Relaxed structures from a DFT study of Cl at the (11-22)[1-100] symmetric tilt grain boundary in hcp Ru

They can include metastable forms and reference structures, such as a clean host or a free molecule. Learned potentials proposed many of the starting structures, and made any amorphous part.

A periodic cell (ClRu175), relaxed in r2SCAN with the first 24 atoms held:
176
Lattice="9.3673 5.0477 0 0 10.0955 0 0 0 25.3809" pbc="T T T"
Ru 0.763 2.331 0
Ru 1.579 4.855 0
Ru 6.263 4.855 0
Ru 0.763 7.378 0
Ru 5.446 7.378 0
Ru 1.579 9.902 0
Ru 6.263 9.902 0
Ru 5.446 12.426 0
Ru 3.11 3.063 1.249
Ru 3.916 5.587 1.249
Ru 8.599 5.587 1.249
Ru 3.11 8.111 1.249
Ru 7.793 8.111 1.249
Ru 3.916 10.635 1.249
Ru 8.599 10.635 1.249
Ru 7.793 13.159 1.249
Ru 3.11 3.063 24.132
Ru 3.916 5.587 24.132
Ru 8.599 5.587 24.132
Ru 3.11 8.111 24.132
Ru 7.793 8.111 24.132
Ru 3.916 10.635 24.132
Ru 8.599 10.635 24.132
Ru 7.793 13.159 24.132
Ru 1.578 1.25 2.321
Ru 0.761 3.773 2.323
Ru 5.446 3.773 2.324
Ru 1.579 6.296 2.32
Ru 6.262 6.297 2.322
Ru 0.762 8.82 2.324
Ru 5.445 8.819 2.324
Ru 6.261 11.344 2.321
Ru 3.117 4.498 3.505
Ru 7.8 4.496 3.502
Ru 3.903 7.021 3.506
Ru 8.59 7.019 3.502
Ru 3.116 9.543 3.507
Ru 7.8 9.543 3.503
Ru 3.905 12.067 3.502
Ru 8.588 12.069 3.502
Ru 1.56 2.689 4.62
Ru 0.78 5.22 4.618
Ru 5.461 5.218 4.621
Ru 1.56 7.742 4.617
Ru 6.239 7.739 4.622
Ru 0.782 10.265 4.62
Ru 5.463 10.265 4.622
Ru 6.244 12.788 4.621
Ru 3.901 3.429 5.785
Ru 3.118 5.947 5.788
Ru 7.801 5.954 5.778
Ru 3.901 8.478 5.776
Ru 8.585 8.481 5.778
Ru 3.119 11.01 5.778
Ru 7.8 11.005 5.78
Ru 8.587 13.526 5.772
Ru 0.771 1.623 6.89
Ru 1.555 4.141 6.903
Ru 6.242 4.137 6.901
Ru 0.777 6.666 6.9
Ru 5.461 6.665 6.906
Ru 1.553 9.191 6.922
Ru 6.244 9.19 6.903
Ru 5.459 11.715 6.904
Ru 7.797 7.409 8.049
Ru 3.115 2.353 8.08
Ru 3.895 4.878 8.063
Ru 8.58 4.883 8.059
Ru 3.124 7.407 8.065
Ru 3.901 9.93 8.062
Ru 8.584 9.928 8.054
Ru 7.803 12.441 8.066
Ru 1.579 10.621 9.121
Ru 0.789 3.099 9.169
Ru 5.458 3.082 9.185
Ru 1.57 5.595 9.184
Ru 6.258 5.6 9.186
Ru 0.773 8.114 9.182
Ru 5.454 8.125 9.182
Ru 6.228 10.653 9.196
Ru 3.11 3.826 10.348
Ru 8.529 6.302 10.307
Ru 7.798 8.854 10.35
Ru 3.935 11.377 10.348
Ru 3.911 6.317 10.363
Ru 3.106 8.847 10.372
Ru 8.604 11.367 10.365
Ru 7.789 13.88 10.362
Ru 5.451 4.511 11.442
Ru 0.75 4.552 11.41
Ru 1.571 7.031 11.443
Ru 6.25 7.036 11.438
Ru 0.768 9.535 11.43
Ru 5.447 9.548 11.436
Ru 6.259 12.078 11.441
Cl 1.105 1.773 11.752
Ru 3.978 2.706 12.726
Ru 3.114 5.215 12.677
Ru 7.766 5.22 12.691
Ru 3.932 7.746 12.697
Ru 8.53 7.774 12.716
Ru 3.2 10.263 12.724
Ru 7.769 10.286 12.697
Ru 8.598 12.799 12.702
Ru 0.787 4.507 13.93
Ru 5.474 4.51 13.946
Ru 1.583 7.023 13.941
Ru 1.633 1.976 13.972
Ru 6.262 7.037 13.952
Ru 0.789 9.541 13.952
Ru 5.441 9.556 13.952
Ru 6.274 12.08 13.952
Ru 3.13 3.81 15.023
Ru 3.928 6.318 15.02
Ru 8.596 6.31 15.029
Ru 3.111 8.831 15.029
Ru 7.801 8.838 15.025
Ru 3.931 11.372 15.028
Ru 8.614 11.359 15.015
Ru 7.801 13.887 15.026
Ru 0.789 3.062 16.189
Ru 5.47 3.077 16.206
Ru 1.572 5.593 16.199
Ru 6.263 5.597 16.199
Ru 0.788 8.122 16.199
Ru 5.468 8.121 16.204
Ru 1.576 10.647 16.206
Ru 6.266 10.64 16.204
Ru 3.132 2.356 17.322
Ru 3.91 4.877 17.321
Ru 8.596 4.876 17.319
Ru 3.131 7.4 17.318
Ru 7.817 7.404 17.32
Ru 3.913 9.925 17.325
Ru 8.598 9.926 17.323
Ru 7.817 12.449 17.319
Ru 0.787 1.617 18.479
Ru 1.569 4.14 18.479
Ru 6.255 4.14 18.482
Ru 0.787 6.662 18.479
Ru 5.47 6.662 18.478
Ru 1.571 9.185 18.479
Ru 6.255 9.187 18.481
Ru 5.471 11.711 18.479
Ru 3.913 3.428 19.602
Ru 3.127 5.952 19.601
Ru 7.812 5.951 19.601
Ru 3.912 8.474 19.601
Ru 8.596 8.476 19.601
Ru 3.128 11.001 19.601
Ru 7.811 11.001 19.601
Ru 8.595 13.523 19.601
Ru 1.566 2.691 20.761
Ru 0.786 5.214 20.76
Ru 5.469 5.215 20.761
Ru 1.567 7.737 20.764
Ru 6.25 7.737 20.762
Ru 0.786 10.26 20.758
Ru 5.469 10.262 20.76
Ru 6.25 12.785 20.761
Ru 3.123 4.496 21.878
Ru 7.806 4.496 21.877
Ru 3.912 7.019 21.879
Ru 8.596 7.019 21.878
Ru 3.122 9.543 21.877
Ru 7.806 9.544 21.877
Ru 3.911 12.066 21.878
Ru 8.596 12.066 21.878
Ru 1.582 1.25 23.058
Ru 0.764 3.771 23.057
Ru 5.448 3.773 23.058
Ru 1.581 6.297 23.059
Ru 6.266 6.297 23.058
Ru 0.764 8.82 23.059
Ru 5.447 8.82 23.057
Ru 6.265 11.345 23.059

A periodic cell (ClRu175), relaxed in r2SCAN with the first 24 atoms held:
176
Lattice="9.3673 5.0477 0 0 10.0955 0 0 0 25.3809" pbc="T T T"
Ru 0.763 2.331 0
Ru 1.579 4.855 0
Ru 6.263 4.855 0
Ru 0.763 7.378 0
Ru 5.446 7.378 0
Ru 1.579 9.902 0
Ru 6.263 9.902 0
Ru 5.446 12.426 0
Ru 3.11 3.063 1.249
Ru 3.916 5.587 1.249
Ru 8.599 5.587 1.249
Ru 3.11 8.111 1.249
Ru 7.793 8.111 1.249
Ru 3.916 10.635 1.249
Ru 8.599 10.635 1.249
Ru 7.793 13.159 1.249
Ru 3.11 3.063 24.132
Ru 3.916 5.587 24.132
Ru 8.599 5.587 24.132
Ru 3.11 8.111 24.132
Ru 7.793 8.111 24.132
Ru 3.916 10.635 24.132
Ru 8.599 10.635 24.132
Ru 7.793 13.159 24.132
Ru 1.579 1.249 2.321
Ru 0.762 3.771 2.323
Ru 5.446 3.771 2.324
Ru 1.579 6.297 2.319
Ru 6.263 6.296 2.32
Ru 0.762 8.818 2.324
Ru 5.445 8.82 2.324
Ru 6.263 11.345 2.32
Ru 3.118 4.496 3.502
Ru 7.803 4.496 3.504
Ru 3.906 7.018 3.501
Ru 8.59 7.019 3.502
Ru 3.118 9.544 3.503
Ru 7.802 9.543 3.503
Ru 3.907 12.067 3.502
Ru 8.59 12.066 3.502
Ru 1.562 2.69 4.619
Ru 0.782 5.216 4.62
Ru 5.465 5.217 4.621
Ru 1.561 7.742 4.62
Ru 6.243 7.741 4.618
Ru 0.781 10.265 4.62
Ru 5.465 10.263 4.62
Ru 6.245 12.786 4.619
Ru 3.905 3.427 5.778
Ru 3.121 5.956 5.777
Ru 7.804 5.956 5.777
Ru 3.906 8.478 5.775
Ru 8.588 8.478 5.778
Ru 3.125 11.002 5.78
Ru 7.806 11.002 5.779
Ru 8.59 13.524 5.781
Ru 0.777 1.617 6.902
Ru 1.563 4.143 6.9
Ru 6.246 4.14 6.901
Ru 0.779 6.666 6.901
Ru 5.462 6.662 6.901
Ru 1.562 9.19 6.9
Ru 6.246 9.186 6.897
Ru 5.464 11.715 6.899
Ru 3.12 2.361 8.053
Ru 3.905 4.881 8.055
Ru 8.584 4.878 8.054
Ru 3.127 7.405 8.057
Ru 7.808 7.406 8.061
Ru 3.903 9.935 8.079
Ru 8.589 9.922 8.06
Ru 7.808 12.45 8.059
Ru 0.777 3.075 9.184
Ru 5.451 3.071 9.186
Ru 1.57 5.596 9.175
Ru 6.257 5.598 9.169
Ru 0.777 8.114 9.179
Ru 5.465 8.121 9.18
Ru 1.569 10.648 9.181
Ru 6.25 10.644 9.172
Ru 3.078 3.822 10.334
Ru 3.905 11.336 10.321
Ru 7.81 13.906 10.349
Ru 3.914 6.318 10.362
Ru 8.617 6.321 10.368
Ru 3.102 8.829 10.361
Ru 7.793 8.844 10.364
Ru 8.611 11.37 10.362
Ru 0.783 4.499 11.439
Ru 5.47 4.553 11.395
Ru 1.569 7.036 11.431
Ru 6.255 7.034 11.437
Ru 0.77 9.546 11.442
Ru 5.441 9.545 11.442
Ru 6.333 12.039 11.395
Ru 1.538 1.964 11.458
Cl 4.513 2.781 12.694
Ru 7.795 5.246 12.691
Ru 3.079 5.287 12.691
Ru 3.902 7.764 12.692
Ru 8.596 7.768 12.692
Ru 3.096 10.268 12.691
Ru 7.8 10.271 12.692
Ru 8.61 12.795 12.692
Ru 1.542 1.966 13.924
Ru 0.783 4.5 13.942
Ru 6.258 7.037 13.945
Ru 0.771 9.546 13.94
Ru 5.441 9.546 13.939
Ru 5.471 4.554 13.986
Ru 1.572 7.037 13.951
Ru 6.335 12.041 13.987
Ru 3.079 3.822 15.049
Ru 3.916 6.317 15.02
Ru 8.619 6.321 15.015
Ru 3.102 8.828 15.023
Ru 7.793 8.844 15.02
Ru 8.612 11.369 15.02
Ru 7.811 13.905 15.036
Ru 3.905 11.334 15.062
Ru 0.777 3.074 16.199
Ru 5.45 3.072 16.196
Ru 1.57 5.596 16.207
Ru 6.258 5.598 16.212
Ru 0.777 8.113 16.204
Ru 5.464 8.122 16.202
Ru 1.569 10.649 16.201
Ru 6.251 10.645 16.21
Ru 3.12 2.361 17.327
Ru 3.906 4.881 17.327
Ru 8.586 4.88 17.327
Ru 3.128 7.405 17.325
Ru 7.808 7.407 17.32
Ru 3.904 9.935 17.303
Ru 8.59 9.925 17.322
Ru 7.807 12.451 17.321
Ru 0.778 1.619 18.48
Ru 1.564 4.145 18.482
Ru 6.247 4.142 18.481
Ru 0.78 6.667 18.481
Ru 5.462 6.663 18.481
Ru 1.562 9.193 18.481
Ru 6.247 9.188 18.485
Ru 5.464 11.716 18.483
Ru 3.906 3.429 19.602
Ru 3.122 5.955 19.604
Ru 7.804 5.955 19.604
Ru 3.906 8.479 19.606
Ru 8.589 8.478 19.603
Ru 3.125 11.003 19.602
Ru 7.806 11.001 19.602
Ru 8.591 13.524 19.6
Ru 1.563 2.69 20.763
Ru 0.782 5.216 20.763
Ru 5.466 5.216 20.761
Ru 1.563 7.743 20.762
Ru 6.245 7.741 20.764
Ru 0.78 10.264 20.762
Ru 5.465 10.261 20.761
Ru 6.246 12.786 20.763
Ru 3.119 4.497 21.88
Ru 7.803 4.498 21.877
Ru 3.908 7.019 21.88
Ru 8.592 7.02 21.879
Ru 3.119 9.544 21.878
Ru 7.802 9.545 21.878
Ru 3.909 12.067 21.879
Ru 8.592 12.068 21.879
Ru 1.58 1.25 23.059
Ru 0.763 3.773 23.058
Ru 5.446 3.771 23.058
Ru 1.579 6.298 23.061
Ru 6.263 6.298 23.06
Ru 0.762 8.82 23.057
Ru 5.446 8.821 23.058
Ru 6.263 11.347 23.06

A periodic cell (ClRu175), relaxed in r2SCAN with the first 24 atoms held:
176
Lattice="9.3673 5.0477 0 0 10.0955 0 0 0 25.3809" pbc="T T T"
Ru 0.763 2.331 0
Ru 1.579 4.855 0
Ru 6.263 4.855 0
Ru 0.763 7.378 0
Ru 5.446 7.378 0
Ru 1.579 9.902 0
Ru 6.263 9.902 0
Ru 5.446 12.426 0
Ru 3.11 3.063 1.249
Ru 3.916 5.587 1.249
Ru 8.599 5.587 1.249
Ru 3.11 8.111 1.249
Ru 7.793 8.111 1.249
Ru 3.916 10.635 1.249
Ru 8.599 10.635 1.249
Ru 7.793 13.159 1.249
Ru 3.11 3.063 24.132
Ru 3.916 5.587 24.132
Ru 8.599 5.587 24.132
Ru 3.11 8.111 24.132
Ru 7.793 8.111 24.132
Ru 3.916 10.635 24.132
Ru 8.599 10.635 24.132
Ru 7.793 13.159 24.132
Ru 1.58 1.25 2.319
Ru 0.763 3.77 2.323
Ru 5.447 3.772 2.323
Ru 1.58 6.299 2.321
Ru 6.263 6.297 2.323
Ru 0.763 8.82 2.322
Ru 5.446 8.817 2.324
Ru 6.264 11.342 2.318
Ru 3.12 4.496 3.5
Ru 7.802 4.495 3.502
Ru 3.908 7.022 3.5
Ru 8.589 7.018 3.501
Ru 3.122 9.543 3.503
Ru 7.803 9.542 3.503
Ru 3.909 12.061 3.502
Ru 8.593 12.065 3.502
Ru 1.563 2.69 4.62
Ru 0.783 5.216 4.619
Ru 5.468 5.206 4.627
Ru 1.563 7.739 4.616
Ru 6.244 7.736 4.613
Ru 0.782 10.261 4.617
Ru 5.467 10.266 4.614
Ru 6.247 12.784 4.621
Ru 3.907 3.43 5.775
Ru 3.125 5.952 5.781
Ru 7.808 5.956 5.778
Ru 3.907 8.476 5.795
Ru 8.594 8.479 5.778
Ru 3.12 11.004 5.769
Ru 7.808 11.003 5.779
Ru 8.593 13.521 5.776
Ru 0.782 1.62 6.895
Ru 1.567 4.142 6.896
Ru 6.252 4.134 6.902
Ru 0.782 6.649 6.905
Ru 5.468 6.659 6.898
Ru 1.564 9.187 6.896
Ru 6.249 9.183 6.892
Ru 5.459 11.705 6.91
Ru 3.903 9.918 8.032
Ru 3.131 2.369 8.054
Ru 3.905 4.86 8.068
Ru 8.608 4.881 8.061
Ru 3.129 7.401 8.062
Ru 7.813 7.399 8.058
Ru 8.581 9.922 8.074
Ru 7.817 12.452 8.06
Ru 5.471 3.092 9.139
Ru 6.289 10.614 9.142
Ru 0.805 3.062 9.178
Ru 1.576 5.596 9.181
Ru 6.252 5.593 9.173
Ru 0.782 8.12 9.179
Ru 5.458 8.112 9.173
Ru 1.56 10.636 9.156
Ru 3.079 3.842 10.342
Ru 3.93 6.319 10.363
Ru 8.611 6.323 10.357
Ru 3.108 8.795 10.368
Ru 7.799 8.836 10.365
Ru 8.613 11.374 10.366
Ru 7.805 13.904 10.361
Cl 4.142 11.388 10.989
Ru 0.77 4.509 11.44
Ru 5.443 4.501 11.424
Ru 6.276 7.011 11.438
Ru 5.52 9.475 11.43
Ru 0.773 9.554 11.425
Ru 6.353 12.096 11.43
Ru 1.507 1.966 11.457
Ru 1.582 7.037 11.45
Ru 3.112 5.246 12.7
Ru 7.795 5.228 12.701
Ru 3.925 7.758 12.686
Ru 8.625 7.751 12.686
Ru 7.791 10.275 12.709
Ru 8.604 12.8 12.687
Ru 3.906 2.768 12.787
Ru 3.07 10.25 12.77
Ru 0.766 4.514 13.946
Ru 5.46 4.519 13.945
Ru 1.572 7.028 13.944
Ru 6.26 7.032 13.939
Ru 0.763 9.557 13.945
Ru 1.568 2 13.969
Ru 5.44 9.55 13.954
Ru 6.26 12.081 13.958
Ru 3.097 3.806 15.048
Ru 3.923 6.324 15.03
Ru 8.601 6.319 15.023
Ru 3.104 8.848 15.028
Ru 7.792 8.841 15.015
Ru 3.924 11.375 15.043
Ru 8.604 11.372 15.023
Ru 7.785 13.899 15.026
Ru 0.769 3.081 16.208
Ru 5.459 3.081 16.207
Ru 1.562 5.606 16.207
Ru 6.25 5.602 16.204
Ru 0.774 8.126 16.202
Ru 5.461 8.123 16.201
Ru 1.561 10.649 16.206
Ru 6.249 10.646 16.2
Ru 3.121 2.357 17.326
Ru 3.903 4.88 17.326
Ru 8.586 4.881 17.322
Ru 3.122 7.403 17.326
Ru 7.805 7.406 17.322
Ru 3.902 9.928 17.326
Ru 8.585 9.932 17.324
Ru 7.805 12.454 17.321
Ru 0.778 1.62 18.481
Ru 1.56 4.146 18.484
Ru 6.244 4.144 18.481
Ru 0.777 6.669 18.482
Ru 5.461 6.671 18.482
Ru 1.561 9.19 18.481
Ru 6.245 9.191 18.481
Ru 5.462 11.714 18.48
Ru 3.904 3.432 19.605
Ru 3.12 5.956 19.605
Ru 7.805 5.956 19.602
Ru 3.904 8.477 19.604
Ru 8.589 8.479 19.604
Ru 3.121 11.001 19.604
Ru 7.803 11.003 19.602
Ru 8.588 13.527 19.603
Ru 1.561 2.693 20.763
Ru 0.78 5.217 20.763
Ru 5.464 5.217 20.763
Ru 1.56 7.741 20.765
Ru 6.246 7.74 20.764
Ru 0.78 10.265 20.762
Ru 5.464 10.264 20.762
Ru 6.244 12.788 20.763
Ru 3.119 4.497 21.878
Ru 7.802 4.497 21.877
Ru 3.907 7.02 21.88
Ru 8.591 7.021 21.88
Ru 3.119 9.545 21.879
Ru 7.802 9.545 21.878
Ru 3.907 12.068 21.88
Ru 8.59 12.069 21.879
Ru 1.58 1.251 23.06
Ru 0.762 3.773 23.059
Ru 5.446 3.773 23.058
Ru 1.58 6.298 23.06
Ru 6.263 6.298 23.06
Ru 0.762 8.821 23.059
Ru 5.445 8.82 23.058
Ru 6.263 11.346 23.059

A periodic cell (ClRu175), relaxed in r2SCAN with the first 24 atoms held:
176
Lattice="9.3673 5.0477 0 0 10.0955 0 0 0 25.3809" pbc="T T T"
Ru 0.763 2.331 0
Ru 1.579 4.855 0
Ru 6.263 4.855 0
Ru 0.763 7.378 0
Ru 5.446 7.378 0
Ru 1.579 9.902 0
Ru 6.263 9.902 0
Ru 5.446 12.426 0
Ru 3.11 3.063 1.249
Ru 3.916 5.587 1.249
Ru 8.599 5.587 1.249
Ru 3.11 8.111 1.249
Ru 7.793 8.111 1.249
Ru 3.916 10.635 1.249
Ru 8.599 10.635 1.249
Ru 7.793 13.159 1.249
Ru 3.11 3.063 24.132
Ru 3.916 5.587 24.132
Ru 8.599 5.587 24.132
Ru 3.11 8.111 24.132
Ru 7.793 8.111 24.132
Ru 3.916 10.635 24.132
Ru 8.599 10.635 24.132
Ru 7.793 13.159 24.132
Ru 1.579 1.245 2.319
Ru 0.762 3.773 2.317
Ru 5.448 3.773 2.326
Ru 1.58 6.295 2.318
Ru 6.263 6.298 2.322
Ru 0.764 8.819 2.321
Ru 5.444 8.819 2.325
Ru 6.264 11.344 2.318
Ru 3.121 4.5 3.5
Ru 7.804 4.496 3.505
Ru 3.909 7.018 3.503
Ru 8.592 7.021 3.502
Ru 3.119 9.541 3.502
Ru 7.801 9.548 3.504
Ru 3.908 12.066 3.502
Ru 8.588 12.072 3.501
Ru 1.562 2.695 4.609
Ru 0.779 5.222 4.608
Ru 5.466 5.218 4.621
Ru 1.56 7.74 4.62
Ru 6.247 7.74 4.621
Ru 0.786 10.272 4.638
Ru 5.467 10.264 4.616
Ru 6.249 12.787 4.622
Ru 3.912 3.434 5.775
Ru 7.806 5.947 5.784
Ru 3.132 5.961 5.777
Ru 3.907 8.476 5.779
Ru 8.584 8.472 5.783
Ru 3.122 11.001 5.788
Ru 7.8 11.005 5.776
Ru 8.585 13.52 5.784
Ru 1.608 4.139 6.823
Ru 0.781 1.568 6.869
Ru 6.247 4.138 6.909
Ru 0.781 6.67 6.908
Ru 5.481 6.672 6.919
Ru 1.567 9.178 6.909
Ru 6.242 9.194 6.901
Ru 5.444 11.716 6.911
Ru 3.186 2.319 8.057
Ru 3.908 4.868 8.072
Ru 8.594 4.889 8.084
Ru 3.125 7.404 8.065
Ru 7.76 7.374 8.057
Ru 3.907 9.905 8.073
Ru 8.508 9.957 8.052
Ru 7.804 12.46 8.07
Cl 0.749 3.469 8.839
Ru 5.467 3.07 9.195
Ru 1.599 5.646 9.223
Ru 6.246 5.59 9.192
Ru 0.772 8.119 9.195
Ru 5.466 8.114 9.195
Ru 1.569 10.607 9.215
Ru 6.243 10.644 9.194
Ru 3.161 3.793 10.403
Ru 3.918 6.324 10.367
Ru 8.586 6.274 10.402
Ru 3.1 8.845 10.38
Ru 7.727 8.849 10.423
Ru 3.908 11.371 10.378
Ru 8.611 11.361 10.386
Ru 7.788 13.883 10.38
Ru 1.557 2.008 11.427
Ru 5.427 4.498 11.446
Ru 5.457 9.542 11.44
Ru 0.774 4.467 11.504
Ru 1.57 7.031 11.456
Ru 6.244 7.014 11.466
Ru 0.764 9.563 11.451
Ru 6.258 12.066 11.452
Ru 3.931 2.707 12.721
Ru 3.115 5.238 12.704
Ru 7.784 5.229 12.706
Ru 8.603 7.747 12.698
Ru 3.916 7.77 12.701
Ru 3.092 10.291 12.695
Ru 7.777 10.282 12.715
Ru 8.604 12.799 12.706
Ru 1.571 1.983 13.932
Ru 0.766 4.511 13.946
Ru 5.457 4.506 13.95
Ru 5.445 9.555 13.947
Ru 1.576 7.029 13.952
Ru 6.254 7.03 13.953
Ru 0.772 9.552 13.952
Ru 6.259 12.079 13.951
Ru 3.102 3.793 15.025
Ru 3.921 6.317 15.028
Ru 8.601 6.32 15.03
Ru 3.102 8.842 15.024
Ru 7.788 8.844 15.026
Ru 3.919 11.366 15.026
Ru 8.605 11.371 15.03
Ru 7.789 13.889 15.023
Ru 0.778 3.068 16.191
Ru 5.459 3.074 16.204
Ru 1.565 5.597 16.209
Ru 6.249 5.595 16.206
Ru 0.776 8.12 16.205
Ru 5.459 8.122 16.203
Ru 1.565 10.643 16.206
Ru 6.247 10.645 16.204
Ru 3.122 2.353 17.319
Ru 3.902 4.878 17.321
Ru 8.586 4.876 17.321
Ru 3.123 7.405 17.322
Ru 7.806 7.401 17.321
Ru 3.903 9.926 17.322
Ru 8.587 9.925 17.322
Ru 7.804 12.448 17.323
Ru 0.778 1.615 18.48
Ru 1.56 4.139 18.478
Ru 6.245 4.14 18.483
Ru 0.778 6.663 18.482
Ru 5.462 6.665 18.48
Ru 1.561 9.188 18.481
Ru 6.246 9.186 18.48
Ru 5.462 11.712 18.481
Ru 3.905 3.428 19.602
Ru 3.121 5.952 19.601
Ru 7.806 5.952 19.602
Ru 3.905 8.476 19.603
Ru 8.589 8.476 19.601
Ru 3.121 11 19.602
Ru 7.804 11 19.601
Ru 8.589 13.524 19.602
Ru 1.562 2.691 20.762
Ru 0.781 5.215 20.761
Ru 5.463 5.214 20.762
Ru 1.562 7.738 20.764
Ru 6.245 7.738 20.763
Ru 0.781 10.263 20.76
Ru 5.464 10.262 20.761
Ru 6.245 12.787 20.763
Ru 3.119 4.496 21.878
Ru 7.802 4.496 21.878
Ru 3.907 7.019 21.879
Ru 8.592 7.019 21.879
Ru 3.118 9.544 21.878
Ru 7.802 9.544 21.878
Ru 3.908 12.066 21.879
Ru 8.591 12.067 21.878
Ru 1.58 1.25 23.058
Ru 0.762 3.772 23.058
Ru 5.446 3.772 23.058
Ru 1.579 6.297 23.06
Ru 6.263 6.297 23.059
Ru 0.761 8.821 23.058
Ru 5.446 8.82 23.058
Ru 6.263 11.345 23.06

A periodic cell (ClRu176), relaxed in r2SCAN with the first 24 atoms held:
177
Lattice="9.3673 5.0477 0 0 10.0955 0 0 0 25.3809" pbc="T T T"
Ru 0.763 2.331 0
Ru 1.579 4.855 0
Ru 6.263 4.855 0
Ru 0.763 7.378 0
Ru 5.446 7.378 0
Ru 1.579 9.902 0
Ru 6.263 9.902 0
Ru 5.446 12.426 0
Ru 3.11 3.063 1.249
Ru 3.916 5.587 1.249
Ru 8.599 5.587 1.249
Ru 3.11 8.111 1.249
Ru 7.793 8.111 1.249
Ru 3.916 10.635 1.249
Ru 8.599 10.635 1.249
Ru 7.793 13.159 1.249
Ru 3.11 3.063 24.132
Ru 3.916 5.587 24.132
Ru 8.599 5.587 24.132
Ru 3.11 8.111 24.132
Ru 7.793 8.111 24.132
Ru 3.916 10.635 24.132
Ru 8.599 10.635 24.132
Ru 7.793 13.159 24.132
Ru 1.58 1.249 2.314
Ru 0.763 3.771 2.316
Ru 5.446 3.771 2.317
Ru 1.58 6.296 2.313
Ru 6.263 6.296 2.315
Ru 0.762 8.819 2.317
Ru 5.447 8.819 2.317
Ru 6.262 11.344 2.314
Ru 3.12 4.497 3.494
Ru 7.801 4.495 3.495
Ru 3.909 7.019 3.493
Ru 8.591 7.018 3.494
Ru 3.119 9.542 3.496
Ru 7.802 9.544 3.495
Ru 3.907 12.065 3.494
Ru 8.59 12.067 3.493
Ru 1.561 2.692 4.606
Ru 0.783 5.22 4.607
Ru 5.466 5.216 4.61
Ru 1.562 7.739 4.603
Ru 6.246 7.738 4.608
Ru 0.783 10.261 4.608
Ru 5.467 10.264 4.61
Ru 6.244 12.787 4.61
Ru 3.908 3.43 5.764
Ru 3.121 5.956 5.762
Ru 7.806 5.952 5.767
Ru 3.907 8.477 5.763
Ru 8.59 8.477 5.761
Ru 3.123 11.003 5.766
Ru 7.806 11.004 5.764
Ru 8.59 13.524 5.76
Ru 0.781 1.621 6.876
Ru 1.566 4.14 6.88
Ru 6.247 4.139 6.883
Ru 0.781 6.659 6.878
Ru 5.464 6.664 6.889
Ru 1.564 9.183 6.878
Ru 6.248 9.191 6.882
Ru 5.464 11.714 6.887
Ru 3.128 2.357 8.034
Ru 3.899 4.879 8.035
Ru 3.124 7.402 8.038
Ru 7.805 7.415 8.032
Ru 3.909 9.924 8.04
Ru 8.587 9.932 8.036
Ru 7.812 12.454 8.044
Ru 8.584 4.881 8.05
Ru 0.783 3.084 9.146
Ru 0.779 8.111 9.148
Ru 1.572 10.641 9.126
Ru 5.465 3.083 9.162
Ru 1.558 5.594 9.166
Ru 6.251 5.602 9.169
Ru 5.454 8.13 9.152
Ru 6.256 10.649 9.159
Ru 3.126 3.833 10.324
Ru 3.9 6.326 10.339
Ru 8.562 6.347 10.258
Ru 3.111 8.832 10.335
Ru 7.773 8.859 10.328
Ru 3.945 11.375 10.337
Ru 7.779 13.874 10.334
Ru 8.603 11.355 10.352
Ru 1.703 2.008 11.305
Ru 0.766 4.501 11.442
Ru 5.424 4.507 11.413
Ru 1.581 7.002 11.429
Ru 6.191 7.04 11.393
Ru 0.846 9.448 11.354
Ru 5.442 9.564 11.425
Ru 6.256 12.084 11.433
Cl 0.263 1.076 12.688
Ru 3.945 2.707 12.692
Ru 3.121 5.22 12.691
Ru 7.588 5.19 12.692
Ru 3.92 7.756 12.692
Ru 8.272 7.839 12.694
Ru 3.16 10.272 12.691
Ru 7.765 10.332 12.69
Ru 8.589 12.815 12.693
Ru 0.767 4.501 13.938
Ru 6.257 12.084 13.948
Ru 5.425 4.506 13.968
Ru 1.583 7.005 13.953
Ru 6.192 7.041 13.99
Ru 0.844 9.451 14.029
Ru 5.441 9.563 13.956
Ru 1.702 2.008 14.075
Ru 3.901 6.325 15.043
Ru 3.11 8.83 15.048
Ru 3.946 11.373 15.044
Ru 8.604 11.353 15.028
Ru 7.779 13.873 15.049
Ru 3.125 3.832 15.059
Ru 8.561 6.348 15.124
Ru 7.772 8.859 15.057
Ru 0.782 3.083 16.236
Ru 5.463 3.082 16.22
Ru 1.557 5.593 16.216
Ru 6.251 5.601 16.214
Ru 0.778 8.11 16.234
Ru 5.453 8.13 16.232
Ru 6.255 10.649 16.221
Ru 1.571 10.641 16.256
Ru 3.127 2.358 17.346
Ru 3.9 4.88 17.346
Ru 8.585 4.881 17.331
Ru 3.123 7.403 17.342
Ru 7.804 7.415 17.349
Ru 3.91 9.926 17.342
Ru 8.588 9.933 17.345
Ru 7.81 12.454 17.337
Ru 0.78 1.621 18.506
Ru 1.566 4.142 18.501
Ru 6.246 4.141 18.498
Ru 0.78 6.659 18.505
Ru 5.463 6.665 18.493
Ru 1.563 9.184 18.503
Ru 6.248 9.194 18.5
Ru 5.463 11.716 18.495
Ru 3.908 3.429 19.617
Ru 3.121 5.955 19.619
Ru 7.806 5.951 19.615
Ru 3.907 8.477 19.617
Ru 8.59 8.477 19.619
Ru 3.122 11.002 19.615
Ru 7.806 11.002 19.617
Ru 8.59 13.524 19.619
Ru 1.562 2.692 20.776
Ru 0.782 5.218 20.775
Ru 5.465 5.215 20.773
Ru 1.564 7.739 20.779
Ru 6.247 7.739 20.774
Ru 0.782 10.26 20.774
Ru 5.465 10.263 20.773
Ru 6.246 12.786 20.772
Ru 3.12 4.497 21.887
Ru 7.802 4.496 21.886
Ru 3.911 7.019 21.887
Ru 8.592 7.02 21.886
Ru 3.119 9.543 21.886
Ru 7.802 9.545 21.886
Ru 3.909 12.067 21.886
Ru 8.591 12.068 21.888
Ru 1.579 1.25 23.066
Ru 0.762 3.772 23.065
Ru 5.446 3.772 23.063
Ru 1.58 6.298 23.067
Ru 6.264 6.298 23.065
Ru 0.762 8.82 23.064
Ru 5.446 8.821 23.064
Ru 6.263 11.345 23.066
